Relaxed surfaces of TaV2 (Fd-3m)

Miller indices refer to the conventional cell with roughly a = 7.2 Å. A slab's termination, or an adsorbate's site, needn't be the most stable one. Unless it was free, the lattice is the bulk crystal's, which may come from another functional.

A (111) slab (6 Ta and 12 V atoms), relaxed in r2SCAN with the first 9 atoms held:
18
Lattice="5.02 0 0 -2.51 4.3475 0 0 0 25.6594" pbc="T T F"
V 0.026 1.464 6.295
V 2.484 1.464 6.295
V 1.255 3.593 6.295
Ta -1.255 3.623 7.725
V 3.765 0.725 8.239
Ta 1.255 2.174 8.756
V 0 0 10.299
V 2.51 0 10.299
V -1.255 2.174 10.299
Ta 1.255 2.174 11.832
V -1.255 3.623 12.351
Ta 3.765 0.725 12.853
V 1.255 0.73 14.392
V 0.005 2.896 14.392
V 2.505 2.896 14.392
Ta 3.765 0.725 15.818
V 1.255 2.174 16.428
Ta -1.255 3.623 16.739

A (111) slab with Cl added as an adsorbate (1 Cl, 18 Ta and 36 V atoms), relaxed in r2SCAN with the first 27 atoms held:
55
Lattice="0 8.6949 0 -7.53 4.3475 0 0 0 25.6594" pbc="T T F"
Ta -6.275 3.623 6.42
Ta -1.255 3.623 6.42
Ta -3.765 7.97 6.42
V -3.765 2.174 6.73
V -6.275 6.521 6.73
V -1.255 6.521 6.73
Ta -1.255 0.725 7.34
Ta -3.765 5.072 7.34
Ta -6.275 9.42 7.34
V -5.016 2.896 8.766
V -2.514 2.896 8.766
V -6.275 5.077 8.766
V -1.255 5.077 8.766
V -7.526 7.243 8.766
V -5.024 7.243 8.766
V -2.506 7.243 8.766
V -0.004 7.243 8.766
V -3.765 9.424 8.766
Ta -1.255 0.725 10.299
Ta -3.765 5.072 10.299
Ta -6.275 9.42 10.299
V -6.275 3.623 10.811
V -1.255 3.623 10.811
V -3.765 7.97 10.811
Ta -3.765 2.174 11.324
Ta -6.275 6.521 11.324
Ta -1.255 6.521 11.324
V -0.005 0.003 12.869
V -1.255 2.168 12.869
V -5.019 4.348 12.857
V -2.511 4.348 12.857
V -3.765 6.52 12.857
V -7.529 8.696 12.857
V -5.021 8.696 12.857
V -2.505 8.698 12.869
V -6.275 10.867 12.857
Ta -3.764 2.173 14.4
Ta -6.276 6.521 14.4
Ta -1.255 6.522 14.4
V -3.765 5.072 14.915
V -6.275 9.42 14.915
V -1.255 0.725 14.959
Ta -6.281 3.626 15.439
Ta -1.255 3.617 15.439
Ta -3.76 7.974 15.439
V -2.574 1.486 16.904
V -3.782 3.596 16.864
V -7.466 5.834 16.904
V -5.035 5.825 16.864
V -2.478 5.795 16.864
V -0.032 5.795 16.864
V -6.258 7.943 16.864
V -1.255 7.896 16.904
V -5.005 10.173 16.864
Cl -1.255 0.724 18.773

A (111) slab with Cl added as an adsorbate (1 Cl, 18 Ta and 36 V atoms), relaxed in r2SCAN with the first 27 atoms held:
55
Lattice="0 8.6949 0 -7.53 4.3475 0 0 0 25.6594" pbc="T T F"
Ta -6.275 3.623 6.42
Ta -1.255 3.623 6.42
Ta -3.765 7.97 6.42
V -3.765 2.174 6.73
V -6.275 6.521 6.73
V -1.255 6.521 6.73
Ta -1.255 0.725 7.34
Ta -3.765 5.072 7.34
Ta -6.275 9.42 7.34
V -5.016 2.896 8.766
V -2.514 2.896 8.766
V -6.275 5.077 8.766
V -1.255 5.077 8.766
V -7.526 7.243 8.766
V -5.024 7.243 8.766
V -2.506 7.243 8.766
V -0.004 7.243 8.766
V -3.765 9.424 8.766
Ta -1.255 0.725 10.299
Ta -3.765 5.072 10.299
Ta -6.275 9.42 10.299
V -6.275 3.623 10.811
V -1.255 3.623 10.811
V -3.765 7.97 10.811
Ta -3.765 2.174 11.324
Ta -6.275 6.521 11.324
Ta -1.255 6.521 11.324
V -1.247 2.174 12.86
V -2.511 4.348 12.859
V -7.526 4.354 12.86
V -5.024 4.354 12.86
V -3.773 6.522 12.86
V -7.527 8.688 12.86
V -5.024 8.688 12.86
V -2.509 8.695 12.859
V -6.275 10.868 12.859
Ta -3.765 2.174 14.393
Ta -6.275 6.521 14.445
Ta -1.255 6.521 14.393
V -3.746 5.061 14.897
V -6.275 9.441 14.897
V -1.274 9.408 14.897
Ta -6.275 3.63 15.444
Ta -1.249 3.619 15.444
Ta -3.771 7.967 15.444
V -0.019 1.438 16.933
V -2.527 1.461 16.856
V -3.767 3.602 16.856
V -5.001 5.786 16.933
V -2.493 5.808 16.856
V -0.019 5.806 16.856
V -1.253 7.949 16.856
V -6.275 7.992 16.932
V -5.001 10.153 16.856
Cl -6.275 6.522 18.831

A (111) slab (18 Ta and 36 V atoms), relaxed in r2SCAN with the first 27 atoms held:
54
Lattice="0 8.6949 0 -7.53 4.3475 0 0 0 25.6594" pbc="T T F"
Ta -6.275 3.623 6.42
Ta -1.255 3.623 6.42
Ta -3.765 7.97 6.42
V -3.765 2.174 6.73
V -6.275 6.521 6.73
V -1.255 6.521 6.73
Ta -1.255 0.725 7.34
Ta -3.765 5.072 7.34
Ta -6.275 9.42 7.34
V -5.016 2.896 8.766
V -2.514 2.896 8.766
V -6.275 5.077 8.766
V -1.255 5.077 8.766
V -7.526 7.243 8.766
V -5.024 7.243 8.766
V -2.506 7.243 8.766
V -0.004 7.243 8.766
V -3.765 9.424 8.766
Ta -1.255 0.725 10.299
Ta -3.765 5.072 10.299
Ta -6.275 9.42 10.299
V -6.275 3.623 10.811
V -1.255 3.623 10.811
V -3.765 7.97 10.811
Ta -3.765 2.174 11.324
Ta -6.275 6.521 11.324
Ta -1.255 6.521 11.324
V -0.001 0.001 12.861
V -1.255 2.172 12.861
V -5.019 4.348 12.861
V -2.511 4.348 12.861
V -3.765 6.52 12.861
V -7.529 8.696 12.861
V -5.021 8.696 12.861
V -2.509 8.696 12.861
V -6.275 10.867 12.861
Ta -3.765 2.174 14.406
Ta -6.275 6.521 14.406
Ta -1.255 6.521 14.406
V -1.255 0.725 14.922
V -3.765 5.072 14.92
V -6.275 9.42 14.92
Ta -6.274 3.623 15.436
Ta -1.255 3.624 15.436
Ta -3.766 7.97 15.436
V -2.536 1.464 16.87
V -3.765 3.596 16.871
V -7.504 5.812 16.87
V -5.044 5.81 16.871
V -2.487 5.81 16.871
V -0.023 5.81 16.871
V -6.275 7.943 16.871
V -1.255 7.941 16.87
V -4.996 10.157 16.871
